Relaxed structures from a DFT study of the etch step (*O)3SiBr + H2O(g) → (*O)2SiBr(OH) + *OH (H2O breaking the Si-O back bond) on α-cristobalite SiO2(101) with 4.9 single silanols per nm²

They can include metastable forms, forms that only their symmetry keeps from distorting, and reference structures, such as a clean host or a free molecule. Many lattices were held, and may come from another functional. Learned potentials proposed many of the starting structures, and made any amorphous part.

A slab (1 Br, 15 H, 63 O and 32 Si atoms), relaxed in r2SCAN+rVV10 with the first 40 atoms held:
111
Lattice="12.8567 0 0 -2.0524 12.6918 0 0 0 22.5" pbc="T T F"
H 7.08 2.814 6
H 3.353 5.987 6
H -0.375 9.16 6
H 8.755 12.333 6
H 1.73 0.184 6.474
H 10.859 3.357 6.474
H 7.132 6.53 6.474
H 3.405 9.703 6.474
O 5.86 1.102 7.332
O 2.133 4.275 7.332
O 11.262 7.448 7.332
O 7.535 10.621 7.332
Si 6.589 2.542 7.355
Si 2.862 5.715 7.355
Si -0.866 8.888 7.355
Si 8.264 12.061 7.355
Si 2.254 0.295 7.843
O 9.267 0.518 7.774
Si 11.383 3.467 7.843
O 5.539 3.691 7.774
Si 7.656 6.64 7.843
O 1.812 6.864 7.774
Si 3.929 9.813 7.843
O 10.941 10.037 7.774
O 0 2.816 7.898
O 9.129 5.989 7.898
O 5.402 9.162 7.898
O 1.675 12.335 7.898
Si 5.232 0.017 8.345
O 2.383 1.84 8.29
Si 1.505 3.19 8.345
O 11.512 5.013 8.29
Si 10.634 6.363 8.345
O 7.785 8.186 8.29
Si 6.907 9.536 8.345
O 4.058 11.358 8.29
O 7.806 2.577 8.414
O 4.078 5.75 8.414
O 0.351 8.923 8.414
O 9.481 12.096 8.414
Si 9.109 1.723 8.847
O 10.409 2.678 8.865
Si 5.378 4.89 8.853
O 6.679 5.848 8.865
Si 1.649 8.064 8.855
O 2.953 9.02 8.866
Si 10.779 11.237 8.852
O -0.773 12.191 8.866
O 5.261 0.644 9.832
O 1.537 3.84 9.819
O 10.668 7.017 9.817
O 6.894 10.164 9.835
O 8.94 1.15 10.349
O 5.194 4.289 10.342
O 10.561 10.669 10.348
O 1.447 7.497 10.355
O 0.117 2.152 11.229
O 9.18 5.372 11.207
Si 4.594 0.395 11.276
Si 0.876 3.583 11.262
Si 9.988 6.776 11.254
O 5.471 8.536 11.335
Si 6.271 9.94 11.306
O 1.777 11.661 11.262
O 3.572 1.598 11.61
O -0.16 4.773 11.6
O 8.983 7.991 11.59
O 5.275 11.171 11.665
Si 9.444 1.403 11.867
Si 5.68 4.507 11.874
Si 1.934 7.675 11.892
Si 11.072 10.861 11.874
O -0.314 10.228 12.049
O 10.899 0.768 12.134
O 7.157 3.901 12.118
O 3.401 7.044 12.098
O 9.57 2.971 12.218
O 5.793 6.076 12.221
Si 8.695 4.323 12.35
O 2.058 9.236 12.3
O -1.644 12.423 12.263
O 5.759 0.435 12.408
Si 12.453 1.121 12.376
O 2.043 3.614 12.384
O 11.145 6.768 12.384
Si 4.936 7.434 12.409
O 7.459 9.98 12.399
Si 1.216 10.611 12.371
Si 3.353 2.737 12.747
Si -0.396 5.898 12.745
O 8.37 0.664 12.828
O 4.638 3.715 12.83
O 0.88 6.887 12.837
Si 8.764 9.094 12.759
O 10.042 10.083 12.848
Si 5.072 12.342 12.759
O -0.17 1.812 13.833
O 8.917 5.008 13.812
O 1.35 11.307 13.839
O 5.064 7.996 13.919
H 0.738 1.775 14.17
O 2.987 2.025 14.166
H 9.822 4.963 14.157
O -0.761 5.177 14.159
O 8.426 8.361 14.168
H 3.375 1.159 14.342
H -0.377 4.309 14.33
H 8.735 7.456 14.291
H 5.946 8.198 14.254
H 2.146 11.09 14.342
Br 4.812 11.474 14.77

A slab (1 Br, 17 H, 64 O and 32 Si atoms), relaxed in r2SCAN+rVV10 with the first 40 atoms held:
114
Lattice="12.8567 0 0 -2.0524 12.6918 0 0 0 22.5" pbc="T T F"
H 7.08 2.814 6
H 3.353 5.987 6
H -0.375 9.16 6
H 8.755 12.333 6
H 1.73 0.184 6.474
H 10.859 3.357 6.474
H 7.132 6.53 6.474
H 3.405 9.703 6.474
O 5.86 1.102 7.332
O 2.133 4.275 7.332
O 11.262 7.448 7.332
O 7.535 10.621 7.332
Si 6.589 2.542 7.355
Si 2.862 5.715 7.355
Si -0.866 8.888 7.355
Si 8.264 12.061 7.355
Si 2.254 0.295 7.843
O 9.267 0.518 7.774
Si 11.383 3.467 7.843
O 5.539 3.691 7.774
Si 7.656 6.64 7.843
O 1.812 6.864 7.774
Si 3.929 9.813 7.843
O 10.941 10.037 7.774
O 0 2.816 7.898
O 9.129 5.989 7.898
O 5.402 9.162 7.898
O 1.675 12.335 7.898
Si 5.232 0.017 8.345
O 2.383 1.84 8.29
Si 1.505 3.19 8.345
O 11.512 5.013 8.29
Si 10.634 6.363 8.345
O 7.785 8.186 8.29
Si 6.907 9.536 8.345
O 4.058 11.358 8.29
O 7.806 2.577 8.414
O 4.078 5.75 8.414
O 0.351 8.923 8.414
O 9.481 12.096 8.414
Si 9.11 1.722 8.847
O 10.408 2.68 8.865
Si 5.379 4.891 8.851
O 6.679 5.85 8.864
Si 1.65 8.063 8.854
O 2.953 9.021 8.865
Si 10.778 11.237 8.851
O -0.773 12.19 8.867
O 5.229 0.638 9.839
O 1.533 3.849 9.813
O 10.668 7.021 9.816
O 6.905 10.175 9.83
O 8.951 1.144 10.349
O 5.214 4.287 10.342
O 1.457 7.475 10.345
O 10.551 10.659 10.341
O 0.126 2.164 11.24
O 9.181 5.391 11.221
Si 4.582 0.437 11.305
Si 0.878 3.599 11.26
Si 9.994 6.792 11.256
O 5.459 8.565 11.32
Si 6.276 9.956 11.297
O 1.773 11.704 11.353
O 3.59 1.66 11.648
O -0.165 4.789 11.592
O 8.99 8.008 11.591
O 5.288 11.197 11.648
Si 9.473 1.409 11.86
Si 5.704 4.535 11.866
Si 1.95 7.675 11.877
Si 11.081 10.854 11.86
O -0.313 10.199 12.015
O 10.923 0.771 12.139
O 7.172 3.913 12.146
O 3.418 7.044 12.097
O 9.59 2.979 12.196
O 5.831 6.109 12.182
O 2.079 9.242 12.246
O -1.62 12.418 12.23
O 5.791 0.489 12.399
Si 12.484 1.115 12.378
O 2.045 3.653 12.372
Si 8.716 4.329 12.357
O 11.151 6.785 12.386
Si 4.951 7.45 12.393
O 7.457 9.991 12.397
Si 1.204 10.592 12.397
Si -0.386 5.915 12.738
Si 5.09 12.372 12.728
O 8.396 0.68 12.834
Si 3.36 2.805 12.786
O 4.664 3.776 12.846
O 0.894 6.898 12.829
Si 8.767 9.113 12.758
O 10.045 10.099 12.848
O -0.127 1.776 13.844
O 8.952 4.98 13.832
O 5.101 8.005 13.904
O 1.248 11.159 13.912
H 0.77 1.703 14.203
O 3.023 2.175 14.23
H 9.866 4.955 14.153
O -0.757 5.201 14.156
H 5.994 8.175 14.232
O 8.415 8.386 14.168
H 8.792 7.515 14.335
H -0.304 4.379 14.376
H 2.091 11.142 14.376
Br 4.813 11.491 14.749
H 3.802 1.954 14.792
H 5.908 2.537 14.949
H 5.876 1.069 15.395
O 5.395 1.906 15.47

A slab (1 Br, 17 H, 64 O and 32 Si atoms), relaxed in r2SCAN+rVV10 with the first 40 atoms held:
114
Lattice="12.8567 0 0 -2.0524 12.6918 0 0 0 22.5" pbc="T T F"
H 7.08 2.814 6
H 3.353 5.987 6
H -0.375 9.16 6
H 8.755 12.333 6
H 1.73 0.184 6.474
H 10.859 3.357 6.474
H 7.132 6.53 6.474
H 3.405 9.703 6.474
O 5.86 1.102 7.332
O 2.133 4.275 7.332
O 11.262 7.448 7.332
O 7.535 10.621 7.332
Si 6.589 2.542 7.355
Si 2.862 5.715 7.355
Si -0.866 8.888 7.355
Si 8.264 12.061 7.355
Si 2.254 0.295 7.843
O 9.267 0.518 7.774
Si 11.383 3.467 7.843
O 5.539 3.691 7.774
Si 7.656 6.64 7.843
O 1.812 6.864 7.774
Si 3.929 9.813 7.843
O 10.941 10.037 7.774
O 0 2.816 7.898
O 9.129 5.989 7.898
O 5.402 9.162 7.898
O 1.675 12.335 7.898
Si 5.232 0.017 8.345
O 2.383 1.84 8.29
Si 1.505 3.19 8.345
O 11.512 5.013 8.29
Si 10.634 6.363 8.345
O 7.785 8.186 8.29
Si 6.907 9.536 8.345
O 4.058 11.358 8.29
O 7.806 2.577 8.414
O 4.078 5.75 8.414
O 0.351 8.923 8.414
O 9.481 12.096 8.414
Si 9.111 1.727 8.822
Si 5.378 4.887 8.845
Si 10.769 11.235 8.849
O 10.409 2.682 8.866
O 6.677 5.848 8.861
Si 1.651 8.059 8.858
O 2.951 9.022 8.866
O -0.774 12.181 8.869
O 1.548 3.846 9.815
O 10.716 7.046 9.799
O 5.3 0.611 9.858
O 6.855 10.153 9.857
O 8.967 1.126 10.314
O 5.22 4.214 10.303
O 1.49 7.432 10.339
O 10.437 10.686 10.329
O 9.173 5.448 11.147
O 0.18 2.127 11.228
Si 10.034 6.813 11.231
Si 4.672 0.389 11.334
Si 0.917 3.57 11.266
O 1.839 11.669 11.317
Si 6.354 10.04 11.398
O 3.67 1.624 11.645
O -0.149 4.729 11.618
O 9.048 8.029 11.579
O 5.48 8.689 11.558
O -0.316 10.192 11.729
Si 9.544 1.507 11.754
Si 5.734 4.524 11.807
Si 11.077 10.836 11.807
Si 1.965 7.647 11.879
O 5.544 11.369 11.854
O 5.853 6.117 11.977
O 10.934 0.801 12.128
O 9.698 3.076 12.051
O 7.214 3.918 12.088
O 3.45 7.079 12.14
O 1.984 9.21 12.233
O -1.623 12.388 12.23
Si 8.747 4.373 12.276
Si 1.141 10.578 12.297
Si 12.511 1.096 12.367
O 2.094 3.618 12.372
O 11.18 6.752 12.369
Si 5.002 7.415 12.446
O 7.609 10.032 12.415
O 5.775 0.415 12.532
Si 3.431 2.787 12.75
Si -0.367 5.878 12.741
O 8.358 0.96 12.767
O 4.698 3.794 12.817
O 0.93 6.829 12.827
Si 8.861 9.097 12.781
O 10.169 10.043 12.883
Si 4.966 12.231 13.116
H 8.49 1.193 13.706
O -0.117 1.759 13.835
O 9.002 4.981 13.765
O 0.941 11.185 13.789
O 5.234 7.596 14.034
H 9.924 4.973 14.068
H 0.785 1.707 14.183
O 3.073 2.138 14.202
O -0.772 5.189 14.164
O 8.503 8.341 14.173
H 8.845 7.449 14.304
H 6.092 7.922 14.328
Br 3.953 10.411 14.263
H -0.314 4.38 14.415
H 1.719 11.065 14.355
H 3.614 1.403 14.505
O 7.546 0.034 14.624
H 5.168 12.17 15.339

A slab (1 Br, 17 H, 64 O and 32 Si atoms), relaxed in r2SCAN+rVV10 with the first 40 atoms held:
114
Lattice="12.8567 0 0 -2.0524 12.6918 0 0 0 22.5" pbc="T T F"
H 7.08 2.814 6
H 3.353 5.987 6
H -0.375 9.16 6
H 8.755 12.333 6
H 1.73 0.184 6.474
H 10.859 3.357 6.474
H 7.132 6.53 6.474
H 3.405 9.703 6.474
O 5.86 1.102 7.332
O 2.133 4.275 7.332
O 11.262 7.448 7.332
O 7.535 10.621 7.332
Si 6.589 2.542 7.355
Si 2.862 5.715 7.355
Si -0.866 8.888 7.355
Si 8.264 12.061 7.355
Si 2.254 0.295 7.843
O 9.267 0.518 7.774
Si 11.383 3.467 7.843
O 5.539 3.691 7.774
Si 7.656 6.64 7.843
O 1.812 6.864 7.774
Si 3.929 9.813 7.843
O 10.941 10.037 7.774
O 0 2.816 7.898
O 9.129 5.989 7.898
O 5.402 9.162 7.898
O 1.675 12.335 7.898
Si 5.232 0.017 8.345
O 2.383 1.84 8.29
Si 1.505 3.19 8.345
O 11.512 5.013 8.29
Si 10.634 6.363 8.345
O 7.785 8.186 8.29
Si 6.907 9.536 8.345
O 4.058 11.358 8.29
O 7.806 2.577 8.414
O 4.078 5.75 8.414
O 0.351 8.923 8.414
O 9.481 12.096 8.414
Si 9.111 1.727 8.822
Si 5.378 4.888 8.845
Si 10.769 11.235 8.849
O 10.409 2.682 8.866
O 6.677 5.848 8.861
Si 1.651 8.059 8.858
O 2.951 9.022 8.866
O -0.774 12.181 8.869
O 1.548 3.844 9.816
O 10.718 7.049 9.798
O 5.298 0.609 9.859
O 6.855 10.155 9.857
O 8.969 1.127 10.315
O 5.221 4.215 10.304
O 1.491 7.431 10.339
O 10.436 10.684 10.329
O 9.182 5.441 11.141
O 0.188 2.122 11.233
Si 10.038 6.811 11.229
Si 4.676 0.39 11.338
Si 0.921 3.567 11.268
O 1.845 11.669 11.33
Si 6.357 10.041 11.398
O 3.673 1.626 11.65
O -0.148 4.722 11.622
O 9.046 8.02 11.582
O 5.481 8.691 11.557
O -0.311 10.189 11.721
Si 9.547 1.505 11.755
Si 5.74 4.526 11.806
Si 11.081 10.83 11.805
Si 1.968 7.644 11.878
O 5.55 11.371 11.857
O 5.859 6.119 11.977
O 10.937 0.798 12.127
O 9.703 3.074 12.056
O 7.219 3.92 12.085
O 3.454 7.077 12.138
O 1.986 9.206 12.234
O -1.622 12.381 12.232
Si 8.753 4.372 12.274
Si 1.141 10.574 12.301
Si 12.515 1.09 12.369
O 2.099 3.62 12.373
O 11.186 6.752 12.365
Si 5.005 7.416 12.445
O 7.614 10.03 12.413
O 5.783 0.421 12.531
Si -0.364 5.875 12.74
O 8.361 0.962 12.769
Si 3.437 2.791 12.752
O 4.705 3.797 12.817
O 0.936 6.823 12.827
Si 8.863 9.092 12.78
O 10.175 10.033 12.88
Si 4.971 12.235 13.117
H 8.492 1.205 13.706
O -0.117 1.75 13.84
O 9.006 4.986 13.761
O 0.927 11.169 13.795
O 5.237 7.598 14.032
H 9.929 4.978 14.064
H 0.785 1.698 14.189
O 3.08 2.15 14.208
O -0.773 5.192 14.166
O 8.502 8.341 14.175
H 8.839 7.447 14.305
H 6.092 7.934 14.326
Br 3.948 10.416 14.262
H -0.316 4.383 14.42
H 1.704 11.062 14.364
H 3.647 1.446 14.536
O 7.547 0.036 14.626
H 5.163 12.171 15.338

A slab (1 Br, 17 H, 64 O and 32 Si atoms), relaxed in r2SCAN+rVV10 with the first 40 atoms held:
114
Lattice="12.8567 0 0 -2.0524 12.6918 0 0 0 22.5" pbc="T T F"
H 7.08 2.814 6
H 3.353 5.987 6
H -0.375 9.16 6
H 8.755 12.333 6
H 1.73 0.184 6.474
H 10.859 3.357 6.474
H 7.132 6.53 6.474
H 3.405 9.703 6.474
O 5.86 1.102 7.332
O 2.133 4.275 7.332
O 11.262 7.448 7.332
O 7.535 10.621 7.332
Si 6.589 2.542 7.355
Si 2.862 5.715 7.355
Si -0.866 8.888 7.355
Si 8.264 12.061 7.355
Si 2.254 0.295 7.843
O 9.267 0.518 7.774
Si 11.383 3.467 7.843
O 5.539 3.691 7.774
Si 7.656 6.64 7.843
O 1.812 6.864 7.774
Si 3.929 9.813 7.843
O 10.941 10.037 7.774
O 0 2.816 7.898
O 9.129 5.989 7.898
O 5.402 9.162 7.898
O 1.675 12.335 7.898
Si 5.232 0.017 8.345
O 2.383 1.84 8.29
Si 1.505 3.19 8.345
O 11.512 5.013 8.29
Si 10.634 6.363 8.345
O 7.785 8.186 8.29
Si 6.907 9.536 8.345
O 4.058 11.358 8.29
O 7.806 2.577 8.414
O 4.078 5.75 8.414
O 0.351 8.923 8.414
O 9.481 12.096 8.414
O 10.412 2.666 8.845
Si 10.768 11.24 8.848
Si 9.108 1.716 8.858
Si 5.373 4.887 8.854
O 6.676 5.842 8.862
Si 1.652 8.064 8.86
O 2.956 9.021 8.869
O -0.771 12.178 8.867
O 1.605 3.893 9.789
O 10.742 7.057 9.794
O 6.825 10.152 9.849
O 5.293 0.549 9.879
O 5.161 4.26 10.33
O 10.429 10.723 10.339
O 8.979 1.174 10.379
O 1.484 7.505 10.374
O 1.609 11.548 11.1
O 0.294 2.167 11.192
O 8.981 5.703 11.161
Si 10.031 6.918 11.222
O 5.682 8.207 11.213
Si 4.551 0.2 11.267
Si 1.017 3.61 11.253
Si 6.228 9.727 11.285
O 9.194 8.251 11.538
O 3.582 1.434 11.623
O -0.041 4.764 11.624
O 9.86 3.339 11.676
Si 9.601 1.737 11.782
Si 5.735 4.347 11.844
O 4.98 10.662 11.771
Si 10.963 10.916 11.848
O 7.269 3.876 11.912
Si 1.929 7.705 11.923
O -0.501 10.104 11.914
O 10.989 0.957 12.083
Si 8.763 4.437 12.148
O 3.427 7.175 12.186
O -1.597 12.458 12.216
Si 12.556 1.189 12.34
O 2.23 3.618 12.328
O 1.906 9.268 12.347
Si 0.989 10.589 12.258
O 5.694 5.861 12.366
O 11.164 6.723 12.361
Si 5.017 7.31 12.406
O 7.375 9.936 12.401
O 3.558 12.669 12.509
Si 3.43 2.604 12.729
Si -0.366 5.878 12.746
O 4.818 3.421 12.81
Si 8.76 9.201 12.763
O 0.897 6.883 12.864
O 9.918 10.317 12.931
O 8.59 1.637 13.013
Si 4.532 11.509 13.062
H 8.413 0.791 13.46
O 0.946 11.461 13.642
O 8.987 4.918 13.688
O -0.04 1.875 13.798
O 5.339 7.991 13.84
O 5.843 12.064 13.86
H 9.892 4.844 14.024
H 0.88 1.85 14.11
O 2.973 1.906 14.134
H 6.268 7.996 14.114
O 8.441 8.355 14.118
H 3.129 0.95 14.168
O -0.748 5.147 14.152
H -0.391 4.261 14.293
H 8.921 7.534 14.278
H 1.539 11.143 14.339
Br 3.63 10.389 14.78
H 5.965 11.733 14.754

A slab (1 Br, 17 H, 64 O and 32 Si atoms), relaxed in r2SCAN+rVV10 with the first 40 atoms held:
114
Lattice="12.8567 0 0 -2.0524 12.6918 0 0 0 22.5" pbc="T T F"
H 7.08 2.814 6
H 3.353 5.987 6
H -0.375 9.16 6
H 8.755 12.333 6
H 1.73 0.184 6.474
H 10.859 3.357 6.474
H 7.132 6.53 6.474
H 3.405 9.703 6.474
O 5.86 1.102 7.332
O 2.133 4.275 7.332
O 11.262 7.448 7.332
O 7.535 10.621 7.332
Si 6.589 2.542 7.355
Si 2.862 5.715 7.355
Si -0.866 8.888 7.355
Si 8.264 12.061 7.355
Si 2.254 0.295 7.843
O 9.267 0.518 7.774
Si 11.383 3.467 7.843
O 5.539 3.691 7.774
Si 7.656 6.64 7.843
O 1.812 6.864 7.774
Si 3.929 9.813 7.843
O 10.941 10.037 7.774
O 0 2.816 7.898
O 9.129 5.989 7.898
O 5.402 9.162 7.898
O 1.675 12.335 7.898
Si 5.232 0.017 8.345
O 2.383 1.84 8.29
Si 1.505 3.19 8.345
O 11.512 5.013 8.29
Si 10.634 6.363 8.345
O 7.785 8.186 8.29
Si 6.907 9.536 8.345
O 4.058 11.358 8.29
O 7.806 2.577 8.414
O 4.078 5.75 8.414
O 0.351 8.923 8.414
O 9.481 12.096 8.414
Si 9.11 1.723 8.846
Si 1.646 8.063 8.848
O 10.409 2.68 8.864
Si 5.378 4.892 8.855
O 6.68 5.85 8.865
O 2.953 9.016 8.868
Si 10.778 11.237 8.853
O -0.773 12.19 8.866
O 5.262 0.628 9.84
O 1.546 3.84 9.819
O 10.677 7.022 9.814
O 6.894 10.159 9.839
O 8.948 1.153 10.348
O 1.42 7.452 10.326
O 10.552 10.67 10.347
O 5.199 4.319 10.356
O 0.144 2.143 11.231
O 9.187 5.378 11.199
Si 4.612 0.407 11.299
Si 0.894 3.578 11.266
Si 9.998 6.779 11.25
Si 6.283 9.955 11.317
O 1.753 11.702 11.321
O 5.467 8.556 11.363
O 3.614 1.637 11.615
O -0.147 4.766 11.604
O 8.994 7.991 11.589
O 5.298 11.189 11.679
Si 1.922 7.661 11.848
Si 9.462 1.414 11.862
Si 5.689 4.534 11.888
Si 11.088 10.848 11.867
O 3.388 7.014 12.046
O -0.304 10.196 12.008
O 10.917 0.776 12.124
O 7.165 3.926 12.124
O 9.586 2.985 12.208
O 2.073 9.224 12.204
Si 8.708 4.333 12.346
O 5.798 6.104 12.26
O -1.627 12.41 12.262
O 5.785 0.449 12.421
Si 12.474 1.11 12.373
O 2.055 3.621 12.392
O 11.155 6.761 12.382
Si 4.902 7.44 12.394
O 7.474 9.974 12.405
Si 1.222 10.591 12.381
Si -0.385 5.894 12.742
O 8.389 0.69 12.829
Si 3.374 2.759 12.76
O 0.886 6.896 12.837
Si 8.781 9.09 12.764
Si 5.097 12.357 12.782
O 4.648 3.753 12.851
O 10.059 10.078 12.85
O -0.152 1.803 13.831
O 8.933 5.024 13.806
O 4.92 8.014 13.921
O 1.402 11.173 13.875
H 0.749 1.744 14.181
O 3.011 2.051 14.18
H 9.835 4.973 14.158
O -0.729 5.18 14.166
O 8.458 8.35 14.172
H -0.376 4.294 14.312
H 8.717 7.424 14.261
H 5.77 8.292 14.286
H 3.488 1.251 14.428
H 1.798 10.522 14.503
Br 4.92 11.509 14.797
H 3.347 8.837 14.85
O 2.537 9.135 15.299
H 1.982 8.35 15.356

A slab (1 Br, 17 H, 64 O and 32 Si atoms), relaxed in r2SCAN+rVV10 with the first 40 atoms held:
114
Lattice="12.8567 0 0 -2.0524 12.6918 0 0 0 22.5" pbc="T T F"
H 7.08 2.814 6
H 3.353 5.987 6
H -0.375 9.16 6
H 8.755 12.333 6
H 1.73 0.184 6.474
H 10.859 3.357 6.474
H 7.132 6.53 6.474
H 3.405 9.703 6.474
O 5.86 1.102 7.332
O 2.133 4.275 7.332
O 11.262 7.448 7.332
O 7.535 10.621 7.332
Si 6.589 2.542 7.355
Si 2.862 5.715 7.355
Si -0.866 8.888 7.355
Si 8.264 12.061 7.355
Si 2.254 0.295 7.843
O 9.267 0.518 7.774
Si 11.383 3.467 7.843
O 5.539 3.691 7.774
Si 7.656 6.64 7.843
O 1.812 6.864 7.774
Si 3.929 9.813 7.843
O 10.941 10.037 7.774
O 0 2.816 7.898
O 9.129 5.989 7.898
O 5.402 9.162 7.898
O 1.675 12.335 7.898
Si 5.232 0.017 8.345
O 2.383 1.84 8.29
Si 1.505 3.19 8.345
O 11.512 5.013 8.29
Si 10.634 6.363 8.345
O 7.785 8.186 8.29
Si 6.907 9.536 8.345
O 4.058 11.358 8.29
O 7.806 2.577 8.414
O 4.078 5.75 8.414
O 0.351 8.923 8.414
O 9.481 12.096 8.414
Si 9.11 1.723 8.847
Si 1.646 8.062 8.848
O 10.409 2.68 8.864
Si 5.378 4.892 8.855
O 6.68 5.85 8.865
O 2.953 9.016 8.869
Si 10.778 11.237 8.853
O -0.773 12.19 8.866
O 5.262 0.629 9.839
O 1.546 3.84 9.819
O 10.677 7.022 9.814
O 6.893 10.159 9.838
O 8.948 1.155 10.349
O 1.422 7.452 10.327
O 10.55 10.671 10.347
O 5.199 4.319 10.356
O 0.142 2.144 11.231
O 9.187 5.378 11.198
Si 4.61 0.409 11.298
Si 0.893 3.579 11.265
Si 9.998 6.779 11.25
Si 6.281 9.955 11.316
O 1.75 11.705 11.32
O 5.464 8.558 11.361
O 3.613 1.64 11.612
O -0.148 4.768 11.603
O 8.993 7.992 11.589
O 5.297 11.191 11.676
Si 1.921 7.663 11.849
Si 9.459 1.415 11.864
Si 5.687 4.536 11.888
Si 11.085 10.849 11.867
O -0.307 10.198 12.008
O 10.915 0.777 12.126
O 7.164 3.928 12.125
O 3.387 7.018 12.052
O 9.583 2.985 12.212
O 2.07 9.227 12.203
Si 8.706 4.335 12.347
O 5.797 6.105 12.259
O -1.63 12.411 12.263
O 5.783 0.45 12.42
Si 12.472 1.112 12.374
O 2.053 3.622 12.393
O 11.154 6.762 12.382
Si 4.902 7.442 12.395
O 7.471 9.975 12.404
Si 1.219 10.593 12.38
Si -0.386 5.895 12.742
O 8.387 0.69 12.829
Si 3.373 2.76 12.759
O 0.885 6.898 12.838
Si 8.779 9.091 12.764
Si 5.095 12.357 12.781
O 4.646 3.755 12.851
O 10.056 10.08 12.851
O -0.153 1.806 13.831
O 8.93 5.029 13.806
O 4.926 8.017 13.922
O 1.4 11.177 13.873
H 0.749 1.75 14.18
O 3.009 2.049 14.178
H 9.832 4.981 14.157
O -0.73 5.179 14.165
O 8.455 8.35 14.171
H -0.382 4.29 14.308
H 8.708 7.422 14.257
H 5.777 8.292 14.286
H 3.481 1.245 14.422
H 1.794 10.526 14.501
Br 4.913 11.504 14.793
H 3.347 8.833 14.851
H 1.979 8.339 15.342
O 2.532 9.127 15.293

A slab (1 Br, 17 H, 64 O and 32 Si atoms), relaxed in r2SCAN+rVV10 with the first 40 atoms held:
114
Lattice="12.8567 0 0 -2.0524 12.6918 0 0 0 22.5" pbc="T T F"
H 7.08 2.814 6
H 3.353 5.987 6
H -0.375 9.16 6
H 8.755 12.333 6
H 1.73 0.184 6.474
H 10.859 3.357 6.474
H 7.132 6.53 6.474
H 3.405 9.703 6.474
O 5.86 1.102 7.332
O 2.133 4.275 7.332
O 11.262 7.448 7.332
O 7.535 10.621 7.332
Si 6.589 2.542 7.355
Si 2.862 5.715 7.355
Si -0.866 8.888 7.355
Si 8.264 12.061 7.355
Si 2.254 0.295 7.843
O 9.267 0.518 7.774
Si 11.383 3.467 7.843
O 5.539 3.691 7.774
Si 7.656 6.64 7.843
O 1.812 6.864 7.774
Si 3.929 9.813 7.843
O 10.941 10.037 7.774
O 0 2.816 7.898
O 9.129 5.989 7.898
O 5.402 9.162 7.898
O 1.675 12.335 7.898
Si 5.232 0.017 8.345
O 2.383 1.84 8.29
Si 1.505 3.19 8.345
O 11.512 5.013 8.29
Si 10.634 6.363 8.345
O 7.785 8.186 8.29
Si 6.907 9.536 8.345
O 4.058 11.358 8.29
O 7.806 2.577 8.414
O 4.078 5.75 8.414
O 0.351 8.923 8.414
O 9.481 12.096 8.414
Si 9.108 1.721 8.849
Si 1.646 8.065 8.849
O 10.409 2.677 8.865
Si 5.374 4.889 8.85
O 6.679 5.845 8.868
O 2.954 9.015 8.869
Si 10.78 11.239 8.853
O -0.771 12.192 8.865
O 5.28 0.652 9.828
O 1.566 3.848 9.813
O 10.655 6.994 9.832
O 6.911 10.16 9.836
O 8.937 1.143 10.349
O 5.163 4.277 10.332
O 1.405 7.491 10.339
O 10.584 10.68 10.355
O 0.171 2.126 11.193
Si 4.659 0.364 11.283
Si 0.916 3.56 11.253
O 9.247 5.369 11.329
Si 10.052 6.773 11.313
Si 6.348 9.924 11.33
O 1.89 11.609 11.26
O 5.582 8.505 11.381
O 3.607 1.535 11.645
O -0.128 4.733 11.61
O 9.067 7.992 11.683
O 5.321 11.128 11.698
Si 5.705 4.463 11.845
Si 1.99 7.632 11.839
Si 9.48 1.377 11.857
O 3.466 6.993 11.909
Si -1.71 10.868 11.864
O 7.175 3.821 12.004
O -0.237 10.228 11.995
O 10.946 0.74 12.065
O 9.599 2.939 12.23
O 5.83 6.019 12.236
Si 12.489 1.108 12.34
O 2.116 9.178 12.296
O -1.57 12.431 12.263
O 5.835 0.431 12.4
O 2.089 3.583 12.372
Si 8.684 4.269 12.379
O 11.266 6.767 12.389
Si 4.971 7.384 12.374
O 7.555 9.994 12.392
Si 1.292 10.567 12.358
Si 3.388 2.696 12.75
O 8.442 0.614 12.841
O 4.67 3.687 12.838
Si -0.308 5.86 12.763
O 1.016 6.804 12.845
Si 8.861 9.134 12.823
Si 5.129 12.313 12.776
O 10.151 10.104 12.872
O -0.184 1.836 13.79
O 1.409 11.248 13.832
O 8.69 4.842 13.891
O 5.058 7.95 13.886
H 0.697 1.773 14.184
O 3.025 2.047 14.198
H -0.479 4.187 14.234
O -0.571 5.148 14.196
H 9.512 5.174 14.267
O 8.672 8.504 14.296
H 2.228 11.08 14.317
H 3.438 1.207 14.429
H 2.584 5.986 14.447
H 4.56 7.372 14.501
H 7.791 8.193 14.53
H 3.828 5.105 14.604
Br 4.827 11.469 14.79
O 3.437 5.937 14.901
